Relaxed crystal structures

NiSiP2 (P-4m2), relaxed in r2SCAN:
{"group": "P-4m2", "cell": {"a": 3.481, "c": 5.508}, "sites": [["Ni", "1a", 0, 0, 0], ["Si", "1c", 0.5, 0.5, 0.5], ["P", "2g", 0, 0.5, 0.2413]]}

NiP2 (C2/c), relaxed in r2SCANh:
{"group": "C2/c", "cell": {"a": 6.46, "b": 5.559, "c": 5.587, "beta": 119}, "sites": [["Ni", "4d", 0.25, 0.25, 0.5], ["P", "8f", 0.1948, 0.1153, 0.8334]]}

BaNiSiP2 (I-4m2), relaxed in r2SCAN:
{"group": "I-4m2", "cell": {"a": 3.77, "c": 13.151}, "sites": [["Ba", "2a", 0, 0, 0], ["Ni", "2c", 0, 0.5, 0.25], ["Si", "2d", 0, 0.5, 0.75], ["P", "4e", 0, 0, 0.3536]]}

Rb2NiP2 (Immm), relaxed in r2SCAN:
{"group": "Immm", "cell": {"a": 10.315, "b": 6.786, "c": 3.839}, "sites": [["Rb", "4f", 0.1793, 0.5, 0], ["Ni", "2a", 0, 0, 0], ["P", "4h", 0, 0.1658, 0.5]]}
